Relaxed surfaces of LiSn4Te5 (C2/m)

Miller indices refer to the conventional cell with roughly a = 14.6 Å, b = 4.4 Å, c = 10.8 Å, beta = 119.5°. A slab's termination, or an adsorbate's site, needn't be the most stable one. Unless it was free, the lattice is the bulk crystal's, which may come from another functional.

A (31-2) slab (4 Li, 16 Sn and 20 Te atoms), relaxed in r2SCAN+rVV10 with the first 20 atoms held:
40
Lattice="9.7685 0 0 -0.058 9.8323 0 0 0 23.7838" pbc="T T F"
Li 0 0 10.336
Te 2.838 0.957 10.333
Sn 1.887 4.006 10.253
Te 4.855 4.916 10.336
Te 0.94 6.94 10.283
Sn 3.898 7.917 10.299
Te 6.873 8.875 10.339
Sn 5.813 1.915 10.373
Te 8.771 2.892 10.389
Sn 7.823 5.826 10.418
Te 0.013 0.039 13.395
Sn 2.971 1.016 13.411
Li 8.783 2.931 13.448
Te 1.853 3.888 13.445
Sn 0.902 6.937 13.365
Te 3.87 7.847 13.448
Te 5.945 1.974 13.451
Sn 4.827 4.846 13.485
Te 7.785 5.823 13.501
Sn 6.838 8.757 13.531
Te 5.842 1.979 7.236
Te 1.916 4.012 7.256
Te 7.846 5.939 7.252
Te 3.803 7.872 7.276
Te -0.033 9.803 7.261
Sn 2.881 0.994 7.39
Sn 8.842 2.8 7.448
Sn 4.96 4.925 7.379
Li 0.95 6.896 7.439
Sn 6.826 8.74 7.41
Sn 9.709 0.131 16.336
Li 7.775 5.867 16.345
Sn 5.902 1.937 16.394
Sn 1.899 4.023 16.374
Sn 3.765 7.838 16.405
Te 2.941 0.951 16.548
Te 8.758 2.96 16.523
Te 4.922 4.891 16.508
Te 0.879 6.824 16.531
Te 6.809 8.751 16.528

A (101) slab (4 Li, 16 Sn and 20 Te atoms), relaxed in r2SCAN+rVV10 with the first 20 atoms held:
40
Lattice="4.3873 0 0 0 22.0838 0 0 0 23.7182" pbc="T T F"
Te 2.194 15.461 10.226
Sn 0 0.059 10.265
Sn 0 4.541 10.334
Te 2.194 6.707 10.295
Li 0 8.841 10.316
Te 2.194 10.974 10.338
Sn 0 13.14 10.299
Te 2.194 19.882 10.316
Te 2.194 2.22 10.407
Sn 0 17.622 10.368
Te 0 8.84 13.311
Te 0 0.086 13.38
Li 2.194 2.219 13.402
Te 0 4.352 13.424
Sn 2.194 6.518 13.384
Te 0 13.261 13.402
Sn 2.194 15.522 13.35
Sn 2.194 20.004 13.419
Sn 2.194 11 13.453
Te 0 17.682 13.493
Te 0 0.048 7.224
Te 0 4.468 7.243
Te 0 8.822 7.209
Te 0 13.247 7.273
Te 0 17.562 7.278
Sn 2.194 19.664 7.343
Sn 2.194 6.73 7.385
Sn 2.194 11.087 7.4
Li 2.194 15.405 7.411
Sn 2.194 2.2 7.454
Sn 0 4.329 16.333
Sn 0 8.86 16.264
Li 0 17.739 16.308
Sn 0 22.056 16.318
Sn 0 13.479 16.375
Te 2.194 15.582 16.44
Te 2.194 19.896 16.445
Te 2.194 2.237 16.509
Te 2.194 6.591 16.475
Te 2.194 11.011 16.494

A (31-3) slab (8 Li, 32 Sn and 40 Te atoms), relaxed in r2SCAN+rVV10:
80
Lattice="11.5724 0 0 -5.088 18.9953 0 0 0 25.1601" pbc="T T F"
Te -3.455 16.432 7.363
Te -0.847 7.102 7.46
Li -4.638 18.863 7.677
Sn 0.611 4.56 7.763
Sn -1.812 13.803 7.81
Te 2.53 1.647 7.9
Te 0.029 11.172 7.948
Sn -1.073 18.031 8.303
Te 3.182 5.894 8.385
Sn 1.58 8.586 8.4
Te 0.657 15.279 8.408
Te 6.744 0.825 9.039
Sn 5.001 3.238 8.992
Sn 2.38 12.668 9.031
Te 4.214 10.33 9.056
Sn 5.797 7.516 9.487
Sn 3.255 16.954 9.463
Te 4.857 14.425 9.632
Te 7.448 4.994 9.656
Te 5.564 18.849 10.024
Li 8.892 2.425 10.085
Te 8.136 9.358 10.095
Li 6.373 11.918 10.067
Sn 7.196 16.245 10.137
Sn -1.813 6.829 10.183
Te -0.18 4.015 10.567
Te -2.723 13.484 10.592
Sn 1.643 1.506 10.732
Sn -0.908 10.977 10.76
Te 0.775 8.326 11.22
Te -1.798 17.805 11.171
Sn 2.422 5.641 11.308
Sn -0.131 15.151 11.336
Te 4.123 3.105 11.771
Te 1.578 12.585 11.812
Sn 5.867 0.448 11.85
Sn 3.306 9.94 12.012
Te 2.35 16.788 12.239
Te 4.889 7.291 12.267
Li 6.597 4.751 12.57
Li 4.024 14.234 12.59
Te 8.271 2.197 12.922
Te 5.732 11.693 12.893
Sn 7.314 9.044 13.148
Te 9.043 6.4 13.348
Sn 4.753 18.537 13.31
Te 6.498 15.88 13.39
Sn -0.821 3.833 13.824
Te -1.727 10.658 13.94
Sn -3.373 13.344 13.852
Te 0.846 1.179 13.989
Sn -0.043 8.008 14.401
Sn -2.595 17.478 14.428
Te 1.771 5.5 14.568
Te -0.771 14.969 14.593
Sn 3.424 2.739 15.023
Sn 0.862 12.155 14.977
Te 5.057 0.136 15.136
Li 4.247 7.067 15.093
Te 2.485 9.627 15.065
Li 1.729 16.559 15.075
Te 5.764 4.56 15.529
Te 3.173 13.991 15.504
Sn 7.366 2.031 15.697
Sn 4.824 11.468 15.673
Sn 8.241 6.317 16.13
Te 6.407 8.655 16.104
Te 3.876 18.16 16.121
Sn 5.62 15.747 16.169
Te 9.964 3.706 16.753
Sn -2.531 10.399 16.76
Te 7.439 13.091 16.775
Sn 0.122 0.953 16.857
Te -0.98 7.812 17.212
Te -3.482 17.338 17.26
Sn 0.86 5.181 17.35
Sn -1.562 14.425 17.397
Li 3.686 0.122 17.484
Te -0.105 11.882 17.7
Te 2.503 2.552 17.797

A (51-1) slab (10 Li, 40 Sn and 50 Te atoms), relaxed in r2SCAN+rVV10:
100
Lattice="11.6399 0 0 -3.4151 21.6341 0 0 0 26.152" pbc="T T F"
Te 4.951 1.448 7.255
Sn 2.649 3.415 7.483
Te -0.146 5.214 7.582
Sn 6.583 14.343 7.623
Te 4.135 15.868 7.594
Sn 8.896 7.139 8.018
Sn 1.232 18.075 7.979
Te 6.45 9.013 8.164
Te -1.089 19.816 8.314
Te 9.253 1.684 8.479
Te 1.682 12.461 8.544
Li 0.038 0.024 8.742
Sn 6.594 3.344 8.705
Li 4.257 10.789 8.706
Sn -0.859 14.249 8.926
Te 4.141 5.454 9.012
Te 8.212 16.32 9.089
Sn 1.436 7.056 9.173
Sn 5.571 17.904 9.249
Te -0.969 9.118 9.405
Te 3.056 19.896 9.484
Sn 4.006 0.102 9.697
Sn 8.037 10.82 9.731
Te 1.656 2.039 9.922
Sn 10.641 3.795 10.019
Te 5.733 12.838 10.021
Sn 3.13 14.529 10.122
Te 0.638 16.376 10.339
Te 8.265 5.736 10.503
Li 5.817 7.597 10.545
Li -1.786 18.389 10.69
Te 3.302 9.332 10.934
Te 7.358 20.133 10.942
Sn 8.412 0.392 11.006
Sn 0.895 11.155 11.033
Te 5.876 2.317 11.381
Te -1.592 13.154 11.534
Sn 3.417 4.125 11.565
Sn 7.545 14.922 11.649
Te 0.769 5.877 11.803
Te 4.883 16.668 11.825
Sn 9.922 7.796 12.022
Sn 2.446 18.625 12.162
Te 7.354 9.518 12.272
Te -0.159 20.352 12.395
Sn 0.682 0.556 12.667
Sn 4.772 11.374 12.724
Te 9.816 2.32 12.885
Te 2.306 13.14 12.921
Li 7.437 4.187 13.013
Li -0.125 15.072 13.139
Te 5.006 6.12 13.231
Te -2.504 16.94 13.267
Sn 2.54 7.885 13.428
Sn 6.631 18.704 13.485
Te 4.056 20.542 13.757
Te -0.042 9.742 13.88
Sn 4.866 0.634 13.99
Sn 9.03 11.463 14.13
Te 2.429 2.592 14.327
Te 6.543 13.382 14.349
Sn -0.233 4.338 14.503
Te 8.904 6.106 14.618
Sn 3.895 15.134 14.587
Te 1.436 16.942 14.771
Sn 6.417 8.104 15.119
Sn -1.1 18.867 15.146
Te 4.01 9.928 15.218
Te 8.179 20.761 15.21
Li 9.098 0.87 15.462
Li 1.495 11.662 15.607
Te -0.953 13.523 15.649
Te 6.674 2.883 15.813
Sn 4.182 4.73 16.03
Te 1.579 6.421 16.131
Sn 8.311 15.465 16.133
Te 5.656 17.22 16.23
Sn -0.725 8.44 16.421
Sn 3.306 19.157 16.455
Te 8.281 10.142 16.747
Te 0.841 20.997 16.668
Sn 1.741 1.355 16.903
Sn 5.876 12.203 16.979
Te 10.74 2.94 17.063
Te 3.171 13.805 17.14
Sn 8.171 5.011 17.226
Li 3.055 8.47 17.446
Sn 0.718 15.916 17.447
Li 7.274 19.235 17.41
Te 5.63 6.798 17.608
Te -1.941 17.576 17.673
Te 4.986 21.077 17.838
Te 0.862 10.246 17.988
Sn -1.584 12.121 18.134
Sn 6.081 1.184 18.173
Sn 0.729 4.916 18.529
Te 3.177 3.392 18.558
Te 7.458 14.045 18.57
Sn 4.663 15.845 18.669
Te 2.361 17.812 18.897

A (51-3) slab (5 Li, 20 Sn and 25 Te atoms), relaxed in r2SCAN+rVV10 with the first 19 atoms held:
50
Lattice="9.7685 0 0 -1.0433 13.1371 0 0 0 25.7121" pbc="T T F"
Sn 4.926 6.882 10.917
Te 1.957 5.978 11.052
Sn 8.758 5.075 11.187
Te 5.873 4.025 11.583
Sn 2.915 3.071 11.799
Te -0.06 2.131 11.987
Li 6.871 1.202 12.217
Te 4.033 0.273 12.447
Sn 0.015 12.47 12.635
Te 6.825 11.517 12.851
Sn 3.94 10.467 13.247
Te 0.972 9.563 13.382
Sn 7.773 8.66 13.517
Te 4.888 7.609 13.913
Sn 1.93 6.656 14.129
Te 8.723 5.716 14.317
Li 5.885 4.787 14.547
Te 3.048 3.858 14.776
Sn 0.073 2.918 14.964
Sn 3.781 8.946 7.249
Te 0.956 8.089 7.353
Te 4.976 6.372 7.766
Li 7.808 6.879 7.925
Sn 1.996 5.349 8.14
Te 8.838 4.312 8.273
Sn 5.898 3.216 8.734
Te 2.937 2.346 8.785
Sn -0.054 1.456 9.122
Te 6.859 0.431 9.19
Te -0.106 11.667 9.645
Sn 2.875 12.708 9.6
Li 6.83 10.905 10.03
Te 4.01 9.793 10.074
Sn 0.943 8.905 10.185
Te 7.811 7.971 10.492
Te 6.846 2.028 15.135
Te 1.015 0.076 15.732
Sn 3.957 0.842 15.682
Sn 6.82 12.084 15.751
Te 3.911 11.169 16.2
Sn 0.845 10.18 16.271
Te 7.728 9.315 16.59
Li 4.904 8.258 16.68
Te 2.015 7.483 17.044
Sn 8.855 6.319 17.19
Sn 2.997 4.44 17.629
Te 5.893 5.571 17.63
Te 0.165 3.634 17.934
Sn 6.708 2.788 17.997
Te 3.924 1.765 18.443

A (31-4) slab (5 Li, 20 Sn and 25 Te atoms), relaxed in r2SCAN+rVV10:
50
Lattice="9.8324 0 0 -3.9018 13.2568 0 0 0 25.3764" pbc="T T F"
Te 1.894 4.976 7.198
Sn 0.323 11.409 7.433
Sn 4.696 5.78 7.734
Te 3.034 12.366 7.661
Te -1.827 6.651 8.073
Te 2.836 0.612 8.386
Li 5.841 13.242 8.482
Sn 1.014 7.316 8.695
Sn 5.959 1.487 9.047
Te 4.009 8.365 8.955
Te 8.862 2.52 9.361
Sn 6.992 9.014 9.576
Sn 1.959 3.496 9.789
Te 0.15 10.119 10.083
Li 3.013 11.079 10.177
Te 4.906 4.36 10.356
Sn 7.922 5.187 10.644
Te 5.915 11.823 10.884
Sn -1.034 12.712 11.125
Te 1.027 6.048 11.329
Te 5.954 0.2 11.705
Sn 4.031 6.959 11.719
Sn 8.874 1.205 12.054
Te 7.02 7.746 12.215
Te 2.009 1.996 12.688
Li 0.058 8.624 12.688
Te 2.928 9.503 13.161
Sn 4.975 2.787 13.322
Te 7.896 3.791 13.672
Sn 5.917 10.29 13.658
Te -0.912 11.2 14.047
Sn 1.149 4.536 14.251
Te 4.033 5.426 14.492
Sn 2.026 12.061 14.732
Te 5.042 12.889 15.02
Li 6.935 6.17 15.199
Te -0.035 7.129 15.293
Sn 2.058 0.495 15.587
Sn 2.956 8.235 15.8
Te 4.987 1.471 16.015
Sn 7.89 2.505 16.33
Te 5.939 8.884 16.421
Sn -0.899 9.932 16.681
Li 4.107 4.006 16.894
Te 1.181 3.38 16.991
Te 1.942 10.598 17.303
Sn 5.252 11.468 17.642
Te 6.914 4.882 17.716
Sn -0.207 5.839 17.944
Te -1.778 12.272 18.179

A (201) slab (6 Li, 24 Sn and 30 Te atoms), relaxed in r2SCAN+rVV10:
60
Lattice="4.3873 0 0 0 31.5341 0 0 0 27.2453" pbc="T T F"
Te 0 4.528 7.083
Te 0 0.413 7.904
Sn 2.194 2.669 7.887
Sn 0 18.761 7.939
Te 2.194 16.766 7.95
Sn 0 13.922 8.421
Te 2.194 11.9 8.687
Sn 2.194 29.914 8.735
Te 0 27.761 8.89
Li 0 9.748 9.424
Te 2.194 7.661 9.471
Li 2.194 25.684 9.618
Te 0 23.619 9.682
Sn 0 5.568 9.888
Sn 2.194 21.487 10.111
Te 2.194 3.342 10.717
Te 0 19.152 10.816
Sn 2.194 16.922 10.969
Sn 0 1.187 11.119
Te 0 14.729 11.261
Te 2.194 30.541 11.584
Sn 2.194 12.426 11.701
Sn 0 28.294 11.886
Te 0 10.383 12.169
Sn 2.194 8.074 12.434
Te 2.194 26.246 12.4
Sn 0 23.994 12.607
Te 2.194 21.83 13.033
Te 0 6.023 13.157
Li 2.194 3.988 13.623
Li 0 19.755 13.623
Te 0 1.952 14.089
Te 2.194 17.679 14.212
Sn 0 15.516 14.638
Te 2.194 13.263 14.845
Sn 2.194 31.435 14.811
Te 0 29.126 15.076
Sn 0 11.215 15.36
Sn 2.194 27.083 15.544
Te 2.194 8.968 15.661
Te 0 24.78 15.984
Sn 0 6.788 16.127
Sn 2.194 22.587 16.276
Te 0 20.357 16.43
Te 2.194 4.633 16.528
Sn 2.194 18.022 17.134
Sn 0 2.407 17.357
Li 2.194 13.825 17.627
Te 0 15.89 17.563
Te 2.194 0.314 17.774
Li 0 29.761 17.821
Te 0 11.748 18.355
Sn 2.194 9.596 18.51
Te 2.194 27.609 18.559
Sn 0 25.588 18.824
Te 0 7.562 19.341
Sn 0 20.748 19.306
Te 2.194 22.743 19.295
Sn 2.194 5.306 19.358
Te 0 3.447 20.162

A (203) slab (10 Li, 40 Sn and 50 Te atoms), relaxed in r2SCAN+rVV10 with the first 34 atoms held:
100
Lattice="8.7747 0 0 2.1937 28.8708 0 0 0 26.0811" pbc="T T F"
Te 4.387 8.451 11.243
Te 8.775 8.451 11.243
Sn 2.194 10.768 11.418
Sn 6.581 10.768 11.418
Te 4.387 12.925 11.611
Te 8.775 12.925 11.611
Li 2.194 15.044 11.86
Li 6.581 15.044 11.86
Te 4.387 17.163 12.11
Te 8.775 17.163 12.11
Sn 2.194 19.32 12.303
Sn 6.581 19.32 12.303
Te 4.387 21.636 12.478
Te 8.775 21.636 12.478
Sn 2.194 23.769 12.85
Sn 6.581 23.769 12.85
Te 4.387 26.023 13.041
Te 8.775 26.023 13.041
Sn 2.194 28.276 13.231
Sn 6.581 28.276 13.231
Te 2.194 1.538 13.603
Te 6.581 1.538 13.603
Sn 4.387 3.854 13.779
Sn 8.775 3.854 13.779
Te 2.194 6.012 13.971
Te 6.581 6.012 13.971
Li 4.387 8.13 14.221
Li 8.775 8.13 14.221
Te 2.194 10.249 14.47
Te 6.581 10.249 14.47
Sn 4.387 12.407 14.663
Sn 8.775 12.407 14.663
Te 2.194 14.723 14.838
Te 6.581 14.723 14.838
Te 2.204 2.14 7.302
Te 6.571 2.139 7.303
Li 8.775 0.56 7.481
Sn 8.775 4.139 7.549
Sn 4.388 4.292 7.566
Te 2.219 6.753 7.738
Te 6.557 6.753 7.74
Sn 4.387 8.812 8.343
Sn 8.775 8.827 8.332
Te 2.192 11.074 8.32
Te 6.582 11.077 8.324
Sn 4.386 13.279 8.731
Sn 8.776 13.28 8.73
Te 2.192 15.373 8.759
Te 6.582 15.369 8.757
Sn 4.39 17.588 9.225
Sn 8.771 17.585 9.229
Te 2.19 19.752 9.338
Te 6.582 19.756 9.338
Li 4.373 21.832 9.713
Li 8.785 21.826 9.712
Te 2.195 24.023 9.746
Te 6.582 23.985 9.787
Sn 4.402 26.06 9.999
Sn 8.761 26.06 9.999
Te 2.195 28.476 10.045
Te 6.582 28.495 10.097
Sn 2.217 1.703 10.291
Sn 6.56 1.702 10.291
Te 4.388 4.053 10.494
Te 8.776 4.053 10.502
Sn 2.184 6.256 10.677
Sn 6.592 6.256 10.677
Sn 4.397 16.918 15.404
Sn 8.764 16.919 15.404
Te 2.193 19.121 15.587
Te 6.58 19.121 15.579
Sn 4.364 21.472 15.79
Sn 8.796 21.472 15.79
Te 2.193 23.55 15.984
Te 6.58 23.569 16.036
Sn 4.373 25.985 16.082
Sn 8.788 25.985 16.082
Te 6.579 28.022 16.335
Te 2.193 28.06 16.294
Li 2.208 1.343 16.368
Li 6.57 1.348 16.369
Te 4.391 3.422 16.743
Te 8.774 3.418 16.743
Sn 2.191 5.586 16.856
Sn 6.585 5.589 16.852
Te 4.39 7.801 17.323
Te 8.774 7.805 17.324
Sn 2.195 9.895 17.35
Sn 6.58 9.894 17.351
Sn 6.581 14.347 17.749
Sn 2.194 14.362 17.738
Te 4.389 12.1 17.761
Te 8.773 12.098 17.757
Te 4.362 16.421 18.343
Te 8.799 16.421 18.341
Sn 2.193 18.882 18.516
Sn 6.581 19.035 18.532
Li 6.581 22.615 18.6
Te 4.377 21.034 18.779
Te 8.785 21.036 18.778

A (203) slab (5 Li, 20 Sn and 25 Te atoms), relaxed in r2SCAN+rVV10 with the first 19 atoms held:
50
Lattice="4.3873 0 0 2.1937 28.8708 0 0 0 25.9058" pbc="T T F"
Sn 2.194 9.942 10.932
Te 4.387 12.196 11.122
Sn 2.194 14.449 11.313
Te 4.387 16.582 11.685
Sn 2.194 18.898 11.86
Te 4.387 21.055 12.053
Li 2.194 23.174 12.303
Te 4.387 25.293 12.552
Sn 2.194 27.451 12.745
Te 2.194 0.896 12.92
Sn 4.387 3.029 13.292
Te 2.194 5.282 13.483
Sn 4.387 7.535 13.673
Te 2.194 9.668 14.045
Sn 4.387 11.984 14.221
Te 2.194 14.142 14.413
Li 4.387 16.261 14.663
Te 2.194 18.379 14.912
Sn 4.387 20.537 15.105
Sn 4.387 3.961 7.087
Te 2.194 5.954 7.225
Li 4.387 8.437 7.832
Te 2.194 10.277 7.821
Sn 4.387 12.398 8.147
Te 2.194 14.763 8.289
Sn 4.387 16.914 8.755
Te 2.194 19.152 8.809
Sn 4.387 21.435 9.16
Te 2.194 23.504 9.207
Sn 4.387 25.767 9.667
Te 2.194 27.916 9.7
Te 4.387 3.234 9.925
Li 2.194 1.104 10.032
Sn 2.194 5.519 10.238
Te 4.387 7.722 10.528
Te 2.194 22.806 15.219
Sn 4.387 25.117 15.807
Sn 2.194 0.639 15.883
Te 2.194 27.174 16.016
Te 4.387 2.731 16.279
Sn 2.194 5.222 16.461
Te 4.387 7.295 16.764
Li 2.194 9.352 16.828
Te 4.387 11.598 17.263
Sn 2.194 13.688 17.321
Te 4.387 16.002 17.834
Sn 2.194 18.035 17.774
Sn 2.194 22.468 18.087
Te 4.387 20.216 18.255
Te 4.387 24.371 18.713

A (112) slab (4 Li, 16 Sn and 20 Te atoms), relaxed in r2SCAN+rVV10:
40
Lattice="7.6275 0 0 2.6547 13.645 0 0 0 26.3572" pbc="T T F"
Te 5.787 8.832 7.244
Sn 5.073 1.801 7.437
Te 6.376 4.295 8.243
Sn 7.171 11.137 8.311
Te 2.506 2.281 8.853
Sn 7.314 7.326 9.193
Li 3.945 9.379 9.224
Te 6.257 0.311 9.621
Sn 3.903 4.773 9.906
Te 5.048 11.837 10.183
Te 8.88 9.771 10.388
Sn 7.556 2.815 10.589
Sn 3.672 0.73 11.173
Te 5.137 7.638 11.173
Te 1.195 5.46 11.703
Li 2.479 12.229 11.707
Te 5.015 3.355 12.279
Sn 6.47 10.227 12.357
Te 1.098 1.13 12.909
Sn 2.45 7.969 12.937
Sn 6.422 5.988 13.42
Te 7.774 12.826 13.448
Sn 2.402 3.73 14
Te 3.857 10.601 14.078
Li 6.393 1.728 14.65
Te 7.677 8.496 14.654
Te 3.735 6.319 15.184
Sn 5.2 13.227 15.184
Sn 8.944 11.141 15.768
Te 7.619 4.186 15.969
Te 3.824 2.12 16.175
Sn 4.969 9.183 16.451
Te 7.588 0.001 16.736
Li 4.927 4.578 17.133
Sn 1.558 6.631 17.164
Te 6.366 11.675 17.504
Sn 1.701 2.82 18.047
Te 2.496 9.662 18.114
Sn 3.799 12.155 18.92
Te 3.085 5.125 19.114

A (11-1) slab (6 Li, 24 Sn and 30 Te atoms), relaxed in r2SCAN+rVV10:
60
Lattice="9.7685 0 0 1.8545 15.1419 0 0 0 26.4071" pbc="T T F"
Te 5.795 3.249 7.162
Sn 8.574 4.025 7.708
Sn 9.675 11.619 7.822
Te 1.998 5.056 7.905
Te 2.654 12.459 7.955
Sn 5.932 13.414 8.434
Sn 4.8 5.649 8.495
Te 7.897 6.718 8.686
Te 8.784 14.291 8.744
Li 0.97 7.304 9.282
Li 1.945 14.855 9.349
Te 2.905 0.78 9.415
Te 3.804 8.545 9.561
Sn 5.776 1.871 9.838
Sn 6.733 9.278 10.043
Te 8.785 2.66 10.329
Te 9.745 10.246 10.426
Sn 1.868 3.799 10.559
Sn 2.836 11.322 10.613
Te 5.815 12.097 11.103
Te 4.882 4.483 11.204
Sn 7.831 5.375 11.488
Sn 8.803 13.026 11.603
Te 0.961 6.315 11.994
Te 1.894 13.935 12.06
Sn 3.839 7.299 12.237
Sn 4.863 14.908 12.226
Te 6.902 8.141 12.734
Te 5.919 0.561 12.819
Li 8.783 1.392 13.204
Li 9.71 8.963 13.204
Te 1.879 2.223 13.588
Te 2.751 9.784 13.673
Sn 4.79 3.017 14.181
Sn 5.813 10.626 14.17
Te 7.758 3.991 14.347
Te 8.692 11.611 14.413
Sn 0.849 4.9 14.805
Sn 1.821 12.551 14.919
Te 4.77 13.443 15.203
Te 3.837 5.828 15.304
Sn 6.817 6.604 15.794
Sn 7.784 14.126 15.848
Te 9.676 7.679 15.981
Te 8.781 0.124 16.078
Sn 2.919 8.647 16.364
Sn 2.022 0.913 16.569
Te 5.848 9.38 16.846
Te 4.893 2.004 16.992
Li 7.707 3.071 17.059
Li 8.682 10.622 17.125
Te 0.868 3.635 17.664
Te 1.755 11.207 17.721
Sn 4.852 12.277 17.912
Sn 3.721 4.511 17.973
Te 6.998 5.466 18.452
Te 7.655 12.869 18.502
Sn 9.745 6.306 18.585
Sn 10.847 13.9 18.699
Te 3.857 14.676 19.245

A (22-1) slab (10 Li, 40 Sn and 50 Te atoms), relaxed in r2SCAN+rVV10:
100
Lattice="15.2551 0 0 -3.6368 18.6873 0 0 0 24.767" pbc="T T F"
Te 9.085 14.216 7.236
Te 11.661 8.456 7.547
Te 3.874 8.591 7.549
Sn 10.173 11.472 7.492
Sn 2.576 11.157 7.611
Sn 5.245 5.462 7.919
Sn 12.769 5.767 7.857
Te 14.164 2.565 8.068
Te 6.435 2.682 8.179
Te -2.544 16.036 8.446
Te 5.205 16.085 8.407
Sn -1.252 13.232 8.642
Sn 6.586 13.331 8.55
Li 11.473 18.677 8.688
Te 7.796 10.283 8.81
Li 3.801 18.63 8.794
Te 0.074 10.219 8.874
Te 10.318 4.603 9.141
Sn 1.628 7.547 9.105
Sn 9.364 7.638 9.094
Te 2.709 4.564 9.157
Te 1.237 17.606 9.352
Sn 11.689 1.815 9.475
Sn 4.023 1.737 9.745
Sn 2.846 14.94 9.683
Sn 10.327 14.965 9.749
Te 9.044 17.642 9.718
Li 5.134 9.228 9.987
Te 11.667 12.04 10.004
Li 12.691 9.163 10.075
Te 3.902 11.963 10.131
Te -1.198 6.362 10.428
Te 6.424 6.473 10.402
Sn -0.049 3.494 10.575
Sn 7.676 3.569 10.671
Te 1.304 0.762 10.984
Sn -1.083 16.726 10.974
Sn 6.546 16.764 11.005
Te 8.818 0.756 11.056
Te 0.015 13.836 11.237
Te 7.648 13.845 11.253
Sn 1.297 11.003 11.463
Sn 8.878 10.972 11.495
Sn 11.528 5.333 11.835
Sn 3.936 5.373 11.844
Te 2.674 8.217 11.817
Te 10.417 8.239 11.771
Te 12.787 2.493 12.112
Te 5.28 2.538 12.332
Te 3.815 15.658 12.435
Li 2.729 18.442 12.384
Li 10.356 18.442 12.384
Te 11.563 15.703 12.655
Te 6.421 9.98 12.95
Sn 5.158 12.823 12.923
Sn -2.433 12.864 12.932
Te -1.323 9.958 12.996
Sn 0.217 7.225 13.272
Sn 7.797 7.193 13.304
Te 1.446 4.352 13.514
Te 9.08 4.36 13.53
Te 0.277 17.44 13.711
Sn 2.549 1.433 13.762
Sn 10.177 1.471 13.793
Te 7.791 17.434 13.783
Sn 1.419 14.627 14.096
Sn 9.144 14.702 14.192
Te 10.293 11.834 14.339
Te 2.671 11.723 14.365
Te 5.193 6.233 14.636
Li 11.658 9.033 14.692
Te 12.682 6.156 14.763
Li 3.961 8.969 14.78
Te 0.05 0.554 15.049
Sn 14.023 3.231 15.018
Sn 5.072 16.459 15.022
Sn 6.249 3.257 15.084
Sn -2.594 16.381 15.292
Te 7.858 0.59 15.415
Te -1.223 13.593 15.626
Te 6.386 13.633 15.61
Sn -0.27 10.558 15.673
Sn 7.466 10.649 15.662
Te 9.021 7.977 15.893
Te 1.299 7.913 15.957
Li 1.657 18.253 15.973
Sn 10.346 4.964 16.125
Li 9.24 18.207 16.079
Sn 2.509 4.865 16.217
Te 11.639 2.16 16.321
Te 3.89 2.111 16.36
Te 2.66 15.514 16.588
Te 10.186 15.631 16.699
Sn 3.85 12.734 16.848
Sn 11.581 12.429 16.91
Sn 6.518 7.04 17.156
Te 5.221 9.605 17.218
Te 12.688 9.74 17.22
Sn -1.078 6.724 17.275
Te 0.01 3.98 17.531
